Relaxed structures from a DFT study of Co(CH3CH(CH3)NC(CH2)NCH(CH3)CH3)(iPr-amd) adsorbed on Si-terminated CoSi2(111)

They can include metastable forms and reference structures, such as a clean host or a free molecule. Learned potentials proposed many of the starting structures, and made any amorphous part.

A slab (C16Co49H33N4Si96, net moment 1.7 μB), relaxed in rev-vdW-DF2 with the first 72 atoms held:
198
Lattice="13.1029 0 0 -6.5515 11.3475 0 0 0 30" pbc="T T F"
Si 4.368 0 6
Si 10.919 0 6
Si 1.092 1.891 6
Si 7.643 1.891 6
Si -2.184 3.783 6
Si 4.368 3.783 6
Si 1.092 5.674 6
Si 7.643 5.674 6
Si -2.184 7.565 6
Si 4.368 7.565 6
Si -5.46 9.456 6
Si 1.092 9.456 6
Co 2.184 0 6.772
Co 8.735 0 6.772
Co -1.092 1.891 6.772
Co 5.46 1.891 6.772
Co 2.184 3.783 6.772
Co 8.735 3.783 6.772
Co -1.092 5.674 6.772
Co 5.459 5.674 6.772
Co -4.368 7.565 6.772
Co 2.184 7.565 6.772
Co -1.092 9.456 6.772
Co 5.459 9.456 6.772
Si 0 0 7.544
Si 6.551 0 7.544
Si 3.276 1.891 7.544
Si 9.827 1.891 7.544
Si 0 3.783 7.544
Si 6.551 3.783 7.544
Si -3.276 5.674 7.544
Si 3.276 5.674 7.544
Si 0 7.565 7.544
Si 6.551 7.565 7.544
Si -3.276 9.456 7.544
Si 3.276 9.456 7.544
Si 2.184 0 9.088
Si 8.735 0 9.088
Si -1.092 1.891 9.088
Si 5.46 1.891 9.088
Si 2.184 3.783 9.088
Si 8.735 3.783 9.088
Si -1.092 5.674 9.088
Si 5.459 5.674 9.088
Si -4.368 7.565 9.088
Si 2.184 7.565 9.088
Si -1.092 9.456 9.088
Si 5.459 9.456 9.088
Co 0 0 9.861
Co 6.551 0 9.861
Co 3.276 1.891 9.861
Co 9.827 1.891 9.861
Co 0 3.783 9.861
Co 6.551 3.783 9.861
Co -3.276 5.674 9.861
Co 3.276 5.674 9.861
Co 0 7.565 9.861
Co 6.551 7.565 9.861
Co -3.276 9.456 9.861
Co 3.276 9.456 9.861
Si 4.368 0 10.633
Si 10.919 0 10.633
Si 1.092 1.891 10.633
Si 7.643 1.891 10.633
Si -2.184 3.783 10.633
Si 4.368 3.783 10.633
Si 1.092 5.674 10.633
Si 7.643 5.674 10.633
Si -2.184 7.565 10.633
Si 4.368 7.565 10.633
Si -5.46 9.456 10.633
Si 1.092 9.456 10.633
Si -0.003 0.003 12.183
Si 3.28 1.876 12.19
Si 9.828 1.899 12.184
Si -0.005 3.776 12.182
Si 6.548 3.781 12.184
Si -3.268 5.678 12.186
Si 3.264 5.676 12.177
Si -0.004 7.564 12.184
Si 6.545 7.56 12.183
Si -3.269 9.453 12.189
Si 3.255 9.454 12.185
Si 0 11.337 12.181
Co 10.915 0.003 12.933
Co 1.092 1.892 12.939
Co 7.642 1.889 12.939
Co -2.18 3.789 12.947
Co 4.358 3.786 12.927
Co 1.081 5.668 12.926
Co 7.647 5.668 12.928
Co 4.358 7.565 12.935
Co 7.639 9.456 12.921
Co -2.177 7.568 12.955
Co 1.072 9.447 12.979
Co -2.173 11.331 12.966
Si 2.184 0 13.703
Si -1.094 1.896 13.722
Si 5.461 1.891 13.686
Si 2.186 3.788 13.713
Si 8.741 3.784 13.715
Si -1.085 5.68 13.74
Si 5.453 5.675 13.695
Si 2.179 7.552 13.718
Si 8.732 7.566 13.7
Si 5.447 9.457 13.689
Si 2.18 11.344 13.691
Si -1.097 9.449 13.792
Si 10.925 0.015 15.247
Si 4.371 3.795 15.243
Si 1.106 5.655 15.225
Si 7.649 5.662 15.233
Si 7.614 9.47 15.218
Si 1.088 1.924 15.252
Si 7.659 1.902 15.255
Si -2.16 3.81 15.265
Si -2.176 7.547 15.264
Si 4.345 7.556 15.256
Si 1.056 9.433 15.303
Si -2.157 11.322 15.294
Co 2.168 0.024 15.998
Co -1.087 1.905 16.031
Co 5.461 1.905 15.966
Co 2.198 3.82 16.022
Co 8.754 3.786 16.023
Co 5.46 5.675 15.988
Co 2.172 7.522 16.032
Co 8.724 7.558 15.995
Co 5.447 9.461 15.984
Co 2.184 11.324 15.968
Co -1.058 5.713 16.067
Co -1.139 9.409 16.157
Si 3.276 1.905 16.639
Si 6.54 7.562 16.617
Si -3.385 9.474 16.591
Si 6.564 0.058 16.722
Si 9.824 1.879 16.664
Si 0.008 3.792 16.712
Si 6.556 3.783 16.656
Si -3.276 5.672 16.694
Si 3.289 9.451 16.734
Si 6.538 11.344 16.696
Si 3.339 5.658 16.857
Si 0.089 7.509 16.883
N -0.639 8.712 18.098
H -2.378 7.592 18.321
Co 2.477 7.966 18.368
N 3.237 6.007 18.694
C -0.256 11.062 18.66
H -1.341 11.199 18.747
C 0.192 9.674 18.79
H 1.442 5.024 18.949
H 6.796 8.798 18.902
H 3.331 3.29 18.974
C -1.694 8.113 19.013
H 3.422 11.098 19.07
H -2.98 9.895 19.155
H 6.835 0.453 19.255
N 1.329 9.274 19.314
H 5.395 4.657 19.365
H -0.536 6.314 19.408
C 4.386 6.548 19.369
H 6.478 6.05 19.45
H 8.675 0.821 19.615
C 2.351 5.154 19.564
N 4.232 7.815 19.554
C 5.514 5.656 19.797
C -2.509 9.137 19.8
C 2.911 3.763 19.873
C 2.765 11.33 19.92
C -1.106 7.074 19.961
C 6.631 8.682 19.982
H 4.785 9.707 20.104
H 2.091 3.121 20.231
H 7.152 7.779 20.33
H -3.322 8.601 20.313
C 5.14 8.691 20.331
C 1.988 10.092 20.378
H -1.928 6.56 20.485
H 7.1 9.547 20.478
H -1.903 9.648 20.564
H 3.681 3.796 20.659
H 1.645 6.902 20.674
H -0.455 7.539 20.715
H 9.943 0.336 20.756
H 2.733 9.394 20.775
H 5.55 5.572 20.897
C 1.993 5.877 20.862
H 0.262 11.13 21.28
H 1.192 5.327 21.378
H 2.86 5.924 21.542
C 1.035 10.394 21.541
C 4.942 8.435 21.832
H 0.534 9.475 21.881
H 5.376 7.468 22.128
H 3.881 8.431 22.116
H 5.452 9.22 22.409
H 1.614 10.799 22.384

A slab (C16Co49H33N4Si96), relaxed in rev-vdW-DF2 with the first 72 atoms held:
198
Lattice="13.1029 0 0 -6.5515 11.3475 0 0 0 30" pbc="T T F"
Si 4.368 0 6
Si 10.919 0 6
Si 1.092 1.891 6
Si 7.643 1.891 6
Si -2.184 3.783 6
Si 4.368 3.783 6
Si 1.092 5.674 6
Si 7.643 5.674 6
Si -2.184 7.565 6
Si 4.368 7.565 6
Si -5.46 9.456 6
Si 1.092 9.456 6
Co 2.184 0 6.772
Co 8.735 0 6.772
Co -1.092 1.891 6.772
Co 5.46 1.891 6.772
Co 2.184 3.783 6.772
Co 8.735 3.783 6.772
Co -1.092 5.674 6.772
Co 5.459 5.674 6.772
Co -4.368 7.565 6.772
Co 2.184 7.565 6.772
Co -1.092 9.456 6.772
Co 5.459 9.456 6.772
Si 0 0 7.544
Si 6.551 0 7.544
Si 3.276 1.891 7.544
Si 9.827 1.891 7.544
Si 0 3.783 7.544
Si 6.551 3.783 7.544
Si -3.276 5.674 7.544
Si 3.276 5.674 7.544
Si 0 7.565 7.544
Si 6.551 7.565 7.544
Si -3.276 9.456 7.544
Si 3.276 9.456 7.544
Si 2.184 0 9.088
Si 8.735 0 9.088
Si -1.092 1.891 9.088
Si 5.46 1.891 9.088
Si 2.184 3.783 9.088
Si 8.735 3.783 9.088
Si -1.092 5.674 9.088
Si 5.459 5.674 9.088
Si -4.368 7.565 9.088
Si 2.184 7.565 9.088
Si -1.092 9.456 9.088
Si 5.459 9.456 9.088
Co 0 0 9.861
Co 6.551 0 9.861
Co 3.276 1.891 9.861
Co 9.827 1.891 9.861
Co 0 3.783 9.861
Co 6.551 3.783 9.861
Co -3.276 5.674 9.861
Co 3.276 5.674 9.861
Co 0 7.565 9.861
Co 6.551 7.565 9.861
Co -3.276 9.456 9.861
Co 3.276 9.456 9.861
Si 4.368 0 10.633
Si 10.919 0 10.633
Si 1.092 1.891 10.633
Si 7.643 1.891 10.633
Si -2.184 3.783 10.633
Si 4.368 3.783 10.633
Si 1.092 5.674 10.633
Si 7.643 5.674 10.633
Si -2.184 7.565 10.633
Si 4.368 7.565 10.633
Si -5.46 9.456 10.633
Si 1.092 9.456 10.633
Si 3.278 1.888 12.177
Si 9.822 1.872 12.175
Si 0.012 3.801 12.186
Si 6.568 3.767 12.184
Si 3.276 5.677 12.186
Si 9.829 5.667 12.181
Si 0.006 7.571 12.178
Si 6.548 7.559 12.186
Si 3.27 9.447 12.181
Si -3.291 9.451 12.183
Si 0.013 11.327 12.189
Si 6.544 11.34 12.184
Co 1.097 1.893 12.924
Co 7.654 1.87 12.948
Co 4.376 3.775 12.917
Co 10.916 3.769 12.928
Co 7.654 5.668 12.934
Co -2.187 7.561 12.937
Co 4.365 7.567 12.948
Co 7.628 9.45 12.948
Co -2.188 11.344 12.919
Co 4.357 11.332 12.946
Co 1.106 5.703 12.98
Co 1.112 9.443 12.987
Si 5.468 1.876 13.691
Si 12.012 1.887 13.668
Si 2.191 3.786 13.692
Si 8.741 3.767 13.716
Si -1.094 5.675 13.672
Si 5.467 5.666 13.692
Si 8.727 7.562 13.719
Si -1.09 9.454 13.681
Si 5.447 9.457 13.749
Si -4.372 11.339 13.705
Si 2.206 7.577 13.805
Si 2.19 11.343 13.776
Si 4.341 0.002 15.223
Si 1.113 1.889 15.229
Si 4.389 3.747 15.21
Si 7.673 5.657 15.246
Si 4.401 7.555 15.249
Si 10.9 0.025 15.252
Si 7.669 1.873 15.265
Si 10.912 3.778 15.252
Si 1.129 5.746 15.307
Si -2.214 7.571 15.251
Si 1.131 9.435 15.319
Si 7.603 9.439 15.262
Co -1.081 1.892 15.938
Co -1.091 5.681 15.943
Co -1.104 9.465 15.949
Co 5.467 1.873 15.992
Co 8.746 3.748 16.028
Co 2.193 3.781 15.985
Co 5.494 5.654 15.98
Co 8.718 7.569 16.035
Co -4.382 11.334 16.012
Co 5.363 9.446 16.093
Co 2.191 11.338 16.126
Co 2.295 7.606 16.192
Si 0.009 3.797 16.586
Si 3.344 5.591 16.572
Si -0.01 11.331 16.61
Si 6.549 11.318 16.609
Si 3.283 1.881 16.693
Si 6.542 3.771 16.651
Si -3.269 5.662 16.679
Si -0.056 7.566 16.691
Si 6.544 7.561 16.699
Si -3.266 9.459 16.684
Si 9.852 1.895 16.849
Si 3.379 9.701 17.181
H -0.979 1.803 18.247
N 2.6 8.291 18.156
H 4.39 7.27 18.421
C 0.306 7.552 18.616
N 10.119 1.537 18.672
C 1.329 8.61 18.744
H 7.792 3.085 18.822
H 0.703 6.547 18.795
Co 2.424 11.225 18.769
H 6.071 0.787 18.894
H 2.559 5.596 19.024
H -0.964 9.66 18.984
C 3.559 7.566 19.084
N 1.113 9.847 19.131
C 11.542 1.738 19.184
H -1.853 3.899 19.221
H -0.622 7.692 19.177
H 5.597 11.022 19.413
C 9.129 1.67 19.696
C 2.995 6.308 19.742
H 4.511 9.415 19.727
C -0.259 10.101 19.709
C 5.911 0.223 19.824
C 8.259 2.878 19.798
C -1.441 3.101 19.86
H 4.834 0.28 20.048
C 12.162 0.611 19.989
H -0.375 3.324 20.024
H 8.861 3.771 20.036
H 0.115 0.869 20.172
H 3.825 5.787 20.244
C 4.109 8.491 20.161
H 2.239 6.554 20.504
H 6.45 0.729 20.631
N 9.248 0.669 20.564
H 7.474 2.754 20.555
H 4.923 7.982 20.7
H 11.158 3.128 20.838
H 3.331 8.762 20.886
H 11.663 0.441 20.951
H -0.018 8.417 21.116
C -0.454 9.423 21.074
H -1.532 9.335 21.279
C 8.742 0.703 21.937
H -0.012 10.023 21.88
H 7.647 0.869 21.968
H 2.081 9.878 22.064
H 9.183 2.831 22.292
C 2.505 10.722 22.619
H 10.497 1.71 22.738
C 9.405 1.845 22.72
H 3.594 10.578 22.679
H 2.094 10.708 23.64
H 9.042 1.837 23.758

A slab (C16Co49H33N4Si96, net moment 1.4 μB), relaxed in rev-vdW-DF2 with the first 72 atoms held:
198
Lattice="13.1029 0 0 -6.5515 11.3475 0 0 0 30" pbc="T T F"
Si 4.368 0 6
Si 10.919 0 6
Si 1.092 1.891 6
Si 7.643 1.891 6
Si -2.184 3.783 6
Si 4.368 3.783 6
Si 1.092 5.674 6
Si 7.643 5.674 6
Si -2.184 7.565 6
Si 4.368 7.565 6
Si -5.46 9.456 6
Si 1.092 9.456 6
Co 2.184 0 6.772
Co 8.735 0 6.772
Co -1.092 1.891 6.772
Co 5.46 1.891 6.772
Co 2.184 3.783 6.772
Co 8.735 3.783 6.772
Co -1.092 5.674 6.772
Co 5.459 5.674 6.772
Co -4.368 7.565 6.772
Co 2.184 7.565 6.772
Co -1.092 9.456 6.772
Co 5.459 9.456 6.772
Si 0 0 7.544
Si 6.551 0 7.544
Si 3.276 1.891 7.544
Si 9.827 1.891 7.544
Si 0 3.783 7.544
Si 6.551 3.783 7.544
Si -3.276 5.674 7.544
Si 3.276 5.674 7.544
Si 0 7.565 7.544
Si 6.551 7.565 7.544
Si -3.276 9.456 7.544
Si 3.276 9.456 7.544
Si 2.184 0 9.088
Si 8.735 0 9.088
Si -1.092 1.891 9.088
Si 5.46 1.891 9.088
Si 2.184 3.783 9.088
Si 8.735 3.783 9.088
Si -1.092 5.674 9.088
Si 5.459 5.674 9.088
Si -4.368 7.565 9.088
Si 2.184 7.565 9.088
Si -1.092 9.456 9.088
Si 5.459 9.456 9.088
Co 0 0 9.861
Co 6.551 0 9.861
Co 3.276 1.891 9.861
Co 9.827 1.891 9.861
Co 0 3.783 9.861
Co 6.551 3.783 9.861
Co -3.276 5.674 9.861
Co 3.276 5.674 9.861
Co 0 7.565 9.861
Co 6.551 7.565 9.861
Co -3.276 9.456 9.861
Co 3.276 9.456 9.861
Si 4.368 0 10.633
Si 10.919 0 10.633
Si 1.092 1.891 10.633
Si 7.643 1.891 10.633
Si -2.184 3.783 10.633
Si 4.368 3.783 10.633
Si 1.092 5.674 10.633
Si 7.643 5.674 10.633
Si -2.184 7.565 10.633
Si 4.368 7.565 10.633
Si -5.46 9.456 10.633
Si 1.092 9.456 10.633
Si 0.002 0 12.181
Si 3.273 1.896 12.186
Si 9.835 1.904 12.187
Si -0.001 3.788 12.187
Si 6.545 3.776 12.185
Si 3.266 5.68 12.181
Si 9.816 5.659 12.181
Si 0.006 7.549 12.174
Si 6.541 7.56 12.186
Si -3.279 9.448 12.178
Si 3.275 9.455 12.182
Si 0.015 11.341 12.172
Co 4.371 0.002 12.934
Co 10.924 0.005 12.933
Co 1.089 1.892 12.935
Co 7.649 1.891 12.947
Co 4.359 3.791 12.939
Co 7.632 5.661 12.934
Co -2.19 7.537 12.929
Co 4.358 7.569 12.947
Co 7.643 9.453 12.936
Co -2.175 3.799 12.958
Co 1.089 5.674 12.96
Co 1.103 9.435 12.972
Si -1.094 9.437 13.601
Si 2.179 0.002 13.7
Si -1.092 1.902 13.718
Si 5.462 1.892 13.688
Si 2.184 3.785 13.713
Si 8.741 3.787 13.727
Si 5.447 5.676 13.715
Si 8.722 7.555 13.696
Si 5.451 9.461 13.702
Si 2.189 11.344 13.689
Si -1.077 5.685 13.762
Si 2.19 7.545 13.766
Si 4.364 0.011 15.247
Si 10.928 0.027 15.247
Si 1.077 1.902 15.247
Si 7.627 5.663 15.245
Si -2.221 7.534 15.238
Si 7.623 9.46 15.244
Si 7.663 1.911 15.268
Si -2.162 3.836 15.277
Si 4.368 3.798 15.27
Si 1.118 5.672 15.289
Si 4.372 7.569 15.259
Si 1.121 9.421 15.302
Co -1.125 9.432 15.826
Co 2.165 0.004 16.005
Co -1.093 1.921 16.022
Co 5.478 1.889 15.973
Co 2.19 3.783 16.008
Co 8.752 3.809 16.037
Co 5.432 5.679 16.017
Co 8.704 7.547 15.993
Co 5.448 9.477 16.002
Co 2.187 11.341 15.969
Co -1.048 5.748 16.103
Co 2.233 7.487 16.114
Si 3.288 1.873 16.593
Si 6.529 7.565 16.644
Si -3.303 9.441 16.582
Si 13.085 0.013 16.704
Si 9.823 1.895 16.659
Si -0.002 3.802 16.705
Si 6.552 3.788 16.686
Si -3.263 5.697 16.73
Si 3.293 9.466 16.738
Si -0.014 11.316 16.688
Si 0.013 7.69 16.793
Si 3.296 5.6 16.981
H 2.34 3.602 18.509
Co 2.488 8.11 18.451
N 0.438 8.278 18.538
H -1.413 10.322 18.537
C -0.385 10.701 18.576
N 3.416 5.295 18.821
H 4.098 11.264 18.821
H -2.214 7.729 18.864
C 0.603 9.674 18.904
H 4.805 2.957 19.049
H 8.231 0.606 19.063
H 6.222 0.242 19.216
H -0.12 6.4 19.205
N 4.098 7.449 19.335
H 6.778 7.356 19.284
C 2.902 4.008 19.369
H 4.869 9.325 19.413
N 1.803 9.881 19.379
H 3.462 1.94 19.597
C 4.142 6.154 19.597
C -0.185 7.423 19.62
C 3.937 2.927 19.724
C 10.187 0.222 19.771
C -1.664 7.756 19.817
H 7.061 9.029 19.78
C 2.143 11.264 19.795
H 10.323 1.311 19.86
C 6.504 8.114 20.032
C 4.989 8.421 20.022
H 1.029 4.812 20.114
H 5.761 4.908 20.221
H -1.793 8.75 20.273
C 1.876 4.215 20.48
H -2.12 7.012 20.487
H 4.169 11.096 20.603
C 5.006 5.565 20.681
H 4.29 2.988 20.763
H 1.484 3.236 20.797
H 1.641 7.242 20.817
C 0.575 7.484 20.942
H 6.864 7.768 21.013
H 7.03 0.014 21.229
C 8.115 0.191 21.189
H 5.517 6.322 21.271
H 2.294 4.715 21.368
H 4.406 4.953 21.364
H 0.503 8.482 21.4
C 4.46 8.73 21.429
H 3.405 9.034 21.387
H 8.304 1.237 21.472
H 0.138 6.754 21.639
H 5.044 9.546 21.881
H 2.043 10.889 21.937
H 4.537 7.859 22.097
